Relaxed point defects in SnGe3O8 (Immm)

Each is one defect in a periodic cell, named by the atoms that it adds and removes. Nearby atoms may have rearranged, and its site needn't be the most stable one. Unless it was free, the lattice is the bulk crystal's, which may come from another functional.

Co in place of one Ge atom (CoGe23O64Sn8, charge -2, atomic moments summing to 3 μB), loosely relaxed in r2SCAN:
96
Lattice="5.9144 6.3218 -6.4235 5.9144 6.3218 6.4235 5.9144 -6.3218 -6.4235" pbc="T T T"
Sn 11.827 0.007 -12.836
Ge 10.352 0.014 -9.636
O 10.35 1.812 -9.636
O 13.305 1.813 -9.635
O 8.844 -0.048 -8.402
O 8.865 -3.161 -7.623
O 8.865 3.161 -7.606
O 11.827 3.161 -7.556
Ge 7.391 -3.162 -6.422
O 7.491 -1.26 -6.422
O 10.257 -1.269 -6.421
Sn 5.912 -0.009 -6.412
Ge 8.869 -0.001 -6.424
Sn 11.827 0.007 -6.437
O 7.482 1.268 -6.428
O 10.248 1.259 -6.427
Ge 7.411 3.16 -6.427
Ge 10.348 3.16 -6.427
Ge 13.306 3.16 -6.426
O 7.482 5.053 -6.427
O 10.248 5.062 -6.426
O 13.405 5.061 -6.425
O 16.172 5.053 -6.428
O 5.913 -3.162 -5.293
O 5.912 3.16 -5.205
O 8.875 3.16 -5.226
O 11.827 3.16 -5.152
O 14.78 3.16 -5.226
O 5.913 0.041 -4.41
O 8.896 0.047 -4.447
O 5.913 6.28 -4.409
O 8.896 6.275 -4.447
O 11.827 6.322 -4.413
O 14.759 6.275 -4.447
Sn 2.996 -3.162 -3.213
Co 5.913 -3.161 -3.213
Sn 8.83 -3.161 -3.213
O 4.436 -1.814 -3.214
O 7.391 -1.813 -3.213
Ge 4.438 -0.015 -3.213
Ge 7.388 -0.015 -3.213
Ge 10.364 -0.004 -3.213
O 4.524 1.9 -3.212
O 7.301 1.9 -3.213
O 10.443 1.891 -3.212
O 13.211 1.891 -3.213
Ge 5.912 3.16 -3.213
Sn 8.876 3.16 -3.213
Ge 11.827 3.16 -3.213
Sn 14.778 3.16 -3.213
O 4.524 4.421 -3.213
O 7.301 4.421 -3.213
O 10.443 4.429 -3.213
O 13.21 4.429 -3.213
Ge 7.388 6.336 -3.213
Ge 10.364 6.325 -3.213
Ge 13.291 6.325 -3.213
O 10.442 8.219 -3.212
O 13.212 8.219 -3.213
O 2.93 0.045 -1.979
O 5.913 0.04 -2.016
O 8.895 0.046 -1.978
O 5.913 6.28 -2.016
O 8.895 6.274 -1.978
O 11.827 6.322 -2.012
O 11.827 3.161 -1.273
O 5.913 3.161 -1.221
O 8.875 3.16 -1.199
O 8.875 9.482 -1.183
O 11.827 9.483 -1.219
Ge 2.955 -0.001 -0.001
Sn 5.913 -0.009 -0.013
Ge 8.869 -0.001 -0.001
O 1.576 1.259 0.001
O 4.343 1.268 0.001
O 7.482 1.268 0.002
O 10.248 1.259 0
Ge 4.414 3.16 0.002
Ge 7.411 3.16 0.002
Ge 10.348 3.16 0.001
O 7.482 5.053 0.003
O 10.248 5.062 0.001
Ge 8.869 6.321 -0.001
O 7.49 7.581 -0.003
O 10.257 7.589 -0.005
Ge 10.328 9.482 -0.004
O 2.96 3.16 1.181
O 5.912 3.16 1.217
O 8.865 3.16 1.181
O 5.913 6.32 2.01
O 8.845 6.368 1.977
Ge 5.912 3.16 3.211
O 4.528 4.423 3.211
O 7.298 4.423 3.21
Ge 7.376 6.317 3.211
O 5.913 6.32 4.411

Co in place of one Ge atom (CoGe23O64Sn8, atomic moments summing to 1 μB), relaxed in r2SCAN:
96
Lattice="5.9144 6.3218 -6.4235 5.9144 6.3218 6.4235 5.9144 -6.3218 -6.4235" pbc="T T T"
Sn 8.865 -3.161 -9.629
Ge 10.365 -0.001 -9.635
O 10.445 1.895 -9.64
O 13.211 1.894 -9.635
O 8.87 -0.005 -8.413
O 8.866 3.16 -7.617
O 11.828 3.161 -7.645
Sn 5.915 -6.3 -6.423
Co 7.431 -3.161 -6.423
O 7.489 -1.302 -6.423
O 10.263 -1.267 -6.424
Sn 5.915 -0.023 -6.424
Ge 8.877 -0.014 -6.424
Sn 11.831 0.006 -6.423
O 7.489 1.243 -6.423
O 10.253 1.264 -6.424
Ge 7.406 3.16 -6.423
Ge 10.338 3.161 -6.424
Ge 13.322 3.16 -6.423
O 7.489 5.077 -6.423
O 10.253 5.057 -6.424
O 13.405 5.054 -6.423
O 16.177 5.058 -6.424
Sn 11.832 6.315 -6.423
Ge 14.788 6.317 -6.424
O 5.916 -3.161 -5.21
O 5.918 3.161 -5.203
O 8.866 3.161 -5.23
O 11.828 3.16 -5.202
O 5.915 0.002 -4.407
O 8.87 -0.005 -4.434
O 5.915 6.319 -4.407
O 8.871 6.327 -4.434
O 11.828 6.321 -4.407
O 14.787 6.319 -4.431
Sn 2.957 -3.161 -3.212
Ge 5.917 -3.161 -3.234
Sn 8.865 -3.162 -3.218
O 4.531 -1.895 -3.216
O 7.297 -1.895 -3.211
Ge 4.45 0 -3.212
Ge 7.378 -0.001 -3.211
Ge 10.365 -0.001 -3.212
O 4.529 1.898 -3.201
O 7.298 1.894 -3.212
O 10.445 1.895 -3.205
O 13.212 1.894 -3.213
Ge 5.916 3.161 -3.207
Sn 8.872 3.161 -3.211
Ge 11.831 3.161 -3.191
O 4.529 4.423 -3.201
O 7.298 4.427 -3.212
O 10.445 4.426 -3.207
O 13.212 4.427 -3.214
Ge 7.378 6.322 -3.211
Ge 10.365 6.322 -3.212
Ge 13.292 6.321 -3.212
O 10.443 8.219 -3.221
O 13.212 8.216 -3.212
O 2.955 0.005 -1.99
O 5.914 -0.001 -2.017
O 8.872 -0.003 -1.993
O 5.914 6.322 -2.017
O 8.872 6.324 -1.993
O 11.829 6.324 -2.016
O 2.958 3.161 -1.178
O 5.921 3.161 -1.222
O 8.875 3.161 -1.196
O 11.832 3.161 -1.212
O 8.874 9.482 -1.198
O 11.833 9.483 -1.22
Ge 2.962 0.014 0
O 1.574 1.301 0
O 4.349 1.266 -0.001
O 7.49 1.262 0
O 10.248 1.265 0
Ge 4.429 3.161 -0.001
Ge 7.416 3.161 0
Ge 10.348 3.16 0.001
O 7.49 5.059 0.001
O 10.248 5.055 0
Ge 8.874 6.326 0
O 7.491 7.589 0
O 10.263 7.585 -0.001
Ge 10.335 9.482 0
O 2.957 3.16 1.177
O 5.92 3.16 1.221
O 8.875 3.161 1.197
O 8.874 9.482 1.198
O 5.914 6.322 2.017
O 8.872 6.324 1.993
Ge 5.916 3.161 3.207
O 4.528 4.423 3.201
O 7.298 4.427 3.211
Ge 7.378 6.322 3.211
O 5.915 6.319 4.407
